Relaxed structures: SrTi0.5Ge0.5O3/K0.5Na0.5NbO3 on SrTiO3(001)

Each layer is strained to the substrate's lattice, and an alloy is one ordered cell. In a superlattice, the layers' middles were held while the interfaces relaxed.

A superlattice of the two layers (Ge7K5Na6Nb11O72Sr13Ti6), relaxed in r2SCAN:
120
Lattice="5.524 0 0 0 5.524 0 -0.0008 0 46.7254" pbc="T T T"
O 4.125 4.107 0.031
Nb 0 0.003 0.092
Ge 2.76 2.759 0.068
Na 0.044 2.81 1.945
O 0.038 0.037 2.006
K 2.764 0.007 1.951
O 2.707 2.724 1.959
Nb 2.791 2.838 3.921
O 4.353 3.924 3.872
Nb 5.514 0.07 4.035
O 3.991 1.19 3.982
O 1.521 4.247 3.98
O 1.232 1.503 4.091
K 2.731 0.037 5.984
O 2.88 2.828 5.973
Na 5.519 2.844 5.971
O 5.448 5.377 5.983
O 1.23 1.532 7.807
Nb 0 0 7.973
O 4.02 1.258 7.973
Nb 2.762 2.762 7.973
O 1.504 4.266 7.972
O 4.294 3.992 8.139
O 0.087 0.139 9.966
Na 0.032 2.73 9.966
O 2.622 2.676 9.966
K 2.788 5.498 9.966
O 4.294 3.992 11.793
Nb 0 0 11.959
O 4.02 1.258 11.959
Nb 2.762 2.762 11.959
O 1.504 4.266 11.959
O 1.23 1.532 12.125
K 2.736 0.026 13.952
O 2.902 2.848 13.952
Na 5.492 2.794 13.952
O 5.437 5.385 13.952
O 1.189 1.557 15.776
Nb 0.071 0.01 15.942
O 3.98 1.24 15.95
O 1.475 4.259 15.95
Nb 2.833 2.751 15.951
O 4.266 4 16.106
O 0.076 0.153 17.934
Na 0.061 2.677 17.915
K 2.812 5.472 17.922
O 2.612 2.687 17.95
O 4.365 3.934 19.766
Nb 0.004 5.434 19.932
O 3.917 1.175 19.983
Nb 2.727 2.682 19.951
O 1.632 4.404 19.987
O 1.15 1.625 20.065
O 2.847 2.831 21.916
O 5.453 5.447 21.87
Na 5.495 2.723 22.107
Sr 2.759 5.511 22.053
O 1.417 1.388 23.765
O 4.12 1.399 23.834
Ge 2.759 2.761 23.819
O 1.402 4.125 23.832
O 4.101 4.147 23.898
Ti 5.513 5.513 23.852
O 2.728 2.731 25.706
Sr 5.522 2.759 25.712
O 0.031 0.029 25.772
Sr 2.756 0.002 25.753
O 4.164 1.359 27.645
Ti 2.756 2.758 27.642
O 1.361 4.166 27.648
O 4.166 4.164 27.621
Ge -0.001 0.001 27.651
O 1.359 1.361 27.673
O 5.513 5.515 29.526
O 2.77 2.769 29.586
Sr 5.52 2.763 29.551
Sr 2.762 5.522 29.556
Ti 0 0 31.464
O 1.401 1.402 31.463
O 4.122 1.402 31.464
Ge 2.762 2.762 31.464
O 1.401 4.122 31.463
O 4.122 4.122 31.464
O 2.76 2.762 33.34
O 0.001 0 33.402
Sr 2.762 0 33.371
Sr 0 2.762 33.371
Ge 0 0 35.279
O 1.36 1.36 35.28
O 4.163 1.36 35.278
Ti 2.762 2.762 35.279
O 1.36 4.164 35.28
O 4.163 4.164 35.278
Sr 2.762 0 37.187
O 5.522 0 37.156
Sr -0.001 2.762 37.187
O 2.763 2.762 37.218
Ti 0.001 0.001 39.092
O 1.4 1.4 39.09
O 4.122 1.4 39.097
Ge 2.761 2.761 39.099
O 1.4 4.122 39.096
O 4.122 4.122 39.103
O 0.009 0.008 41.037
Sr 2.761 0 41.003
Sr 0 2.762 41.004
O 2.752 2.753 40.978
O 1.358 1.359 42.938
O 4.161 1.358 42.918
Ti 2.763 2.763 42.931
O 1.359 4.164 42.919
O 4.162 4.163 42.899
Ge 5.522 5.523 42.906
Sr 5.522 2.763 44.819
Sr 2.761 5.521 44.81
O 5.502 5.505 44.783
O 2.782 2.782 44.871
O 1.404 1.407 46.676
O 4.125 1.415 46.716
O 1.396 4.105 46.716
